Relaxed surfaces of La2FeAlO6 (R-3)

Miller indices refer to the conventional cell with roughly a = 5.5 Å, c = 13.2 Å. A slab's termination, or an adsorbate's site, needn't be the most stable one. Unless it was free, the lattice is the bulk crystal's, which may come from another functional.

A (01-18) slab (8 Al, 8 Fe, 16 La and 48 O atoms), relaxed in r2SCAN+U with the first 24 atoms held:
80
Lattice="5.491 0 0 0 13.4327 0 0 0 28.0462" pbc="T T F"
O 1.484 3.166 12.383
O 3.925 9.943 12.352
O 1.262 10.441 12.526
O 4.311 3.663 12.557
Al 0 2.331 13.239
La 0 5.692 13.233
Fe 0 9.048 13.239
La 0 12.404 13.244
O 3.05 12.369 13.2
O 2.441 5.726 13.278
O 1.18 1 13.921
O 4.229 7.655 13.952
O 4.007 1.497 14.094
O 1.566 8.152 14.125
Fe 2.745 0.104 14.807
O 0.304 3.426 14.768
La 2.745 3.461 14.813
Al 2.745 6.821 14.807
La 2.745 10.181 14.802
O 5.187 10.216 14.846
O 3.925 5.489 15.489
O 1.484 12.144 15.52
O 1.262 5.986 15.663
O 4.311 12.641 15.694
O 2.435 3.491 7.586
O 3.171 10.289 7.552
La 2.837 5.457 8.512
La 2.675 12.208 8.564
Al 2.712 2.253 8.735
O 5.114 5.408 8.737
Fe 2.763 8.927 8.651
O 0.365 12.05 8.681
O 3.889 0.964 8.99
O 1.497 7.601 9.09
O 1.272 1.478 9.405
O 4.267 8.097 9.453
Fe 5.462 0.057 9.93
Al 0.023 6.755 9.974
O 3.119 3.376 10.102
O 2.389 10.16 10.143
La 0.039 3.473 10.172
La 5.445 10.158 10.155
O 1.296 5.494 10.754
O 4.128 12.14 10.77
O 4.088 5.944 11.067
O 1.502 12.611 11.057
O 0.346 7.902 11.586
La 2.737 1.14 11.704
O 5.147 1.231 11.675
Fe 2.776 4.575 11.703
La 2.752 7.858 11.674
Al 2.714 11.284 11.685
Fe 5.46 4.577 16.343
La 0.009 8.012 16.341
La 5.485 1.294 16.372
O 3.09 7.921 16.372
Al 0.032 11.301 16.361
O 2.399 1.251 16.46
O 4.148 3.209 16.979
O 1.244 9.974 16.989
O 1.449 3.658 17.292
O 4.109 10.445 17.277
La 2.706 5.679 17.874
O 5.117 5.776 17.944
O 0.357 12.425 17.903
La 2.792 12.427 17.891
Al 2.722 2.397 18.072
Fe 2.775 9.095 18.116
O 3.969 1.055 18.593
O 1.472 7.674 18.641
O 1.249 1.551 18.955
O 4.346 8.188 19.057
O 3.123 3.744 19.31
Al 0.033 6.899 19.311
Fe 5.473 0.225 19.395
O 2.38 10.535 19.365
La 5.4 3.695 19.534
La 0.071 10.377 19.481
O 0.311 5.661 20.459
O 5.065 12.296 20.494

A (01-15) slab (10 Al, 10 Fe, 20 La and 60 O atoms), relaxed in r2SCAN+U with the first 34 atoms held:
100
Lattice="9.4861 0 0 -3.1784 10.5119 0 0 0 27.169" pbc="T T F"
O 2.873 5.055 11.464
O 1.284 10.311 11.464
Fe 4.669 4.28 11.926
Fe 3.08 9.536 11.926
O 6.466 3.505 12.387
O 4.876 8.761 12.387
O 2.238 0.994 12.461
La 1.506 3.324 12.511
O 0.649 6.25 12.461
La -0.083 8.58 12.511
O 6.796 0.823 12.644
O 5.207 6.079 12.644
Al 7.823 2.365 13.086
Al 6.234 7.621 13.086
O -0.636 3.908 13.528
O -2.225 9.164 13.528
La 4.654 1.407 13.661
O 3.922 3.736 13.711
La 3.065 6.663 13.661
O 2.333 8.992 13.711
O -0.305 1.226 13.785
O -1.895 6.482 13.785
Fe 1.491 0.451 14.246
Fe -0.098 5.707 14.246
O 1.698 4.932 14.708
O 0.109 10.188 14.708
O 6.956 2.421 14.782
La 6.224 4.75 14.831
O 5.367 7.677 14.782
La 4.635 10.006 14.831
O 2.029 2.249 14.965
O 0.439 7.505 14.965
Al 3.055 3.792 15.407
Al 1.466 9.048 15.407
O 5.044 4.052 7.75
O 3.455 9.308 7.75
O 1.007 3.506 7.897
O -0.583 8.762 7.897
La 1.727 0.365 8.103
La 0.137 5.621 8.103
O 8.9 0.968 8.62
Al 6.356 4.725 8.626
O 7.311 6.224 8.62
Al 4.767 9.981 8.626
O 3.859 0.848 8.987
La 3.183 3.836 8.994
O 2.27 6.104 8.987
La 1.594 9.092 8.994
O 7.65 3.604 9.079
O 6.06 8.86 9.079
Fe -0.043 2.776 9.435
Fe -1.633 8.032 9.435
O 1.665 1.947 10.057
O 0.076 7.203 10.057
O 5.474 4.921 10.187
O 3.885 10.177 10.187
La 6.329 1.929 10.307
O 0.461 4.591 10.347
La 4.739 7.185 10.307
O -1.129 9.847 10.347
Al 3.113 0.92 10.763
Al 1.524 6.176 10.763
O 4.128 2.507 11.112
O 2.538 7.763 11.112
O 8.628 2.27 11.307
O 7.039 7.526 11.307
La 7.895 5.255 11.463
La 6.306 10.511 11.463
O 5.657 0.117 15.735
O 4.068 5.373 15.735
O -0.885 5.128 15.922
O -2.474 10.383 15.922
O 4.44 2.71 16.099
La -0.2 2.784 16.059
La -1.789 8.04 16.059
O 2.851 7.966 16.099
Fe 6.231 1.861 16.741
Fe 4.642 7.117 16.741
O 7.981 0.946 17.033
O 6.392 6.202 17.033
O 2.222 3.88 17.089
O 0.633 9.136 17.089
La 3.072 0.932 17.157
La 1.483 6.188 17.157
O 6.805 3.69 17.374
O 5.216 8.946 17.374
Al 7.893 5.196 17.592
Al 6.304 10.452 17.592
O 0.841 1.565 18.001
O -0.748 6.821 18.001
O 5.203 1.151 18.223
O 3.614 6.408 18.223
La 4.478 4.233 18.25
O -0.166 4.301 18.331
La 2.889 9.489 18.25
O -1.755 9.557 18.331
Fe 1.316 3.238 18.769
Fe -0.274 8.494 18.769
O 2.945 3.185 19.539
O 1.356 8.44 19.539
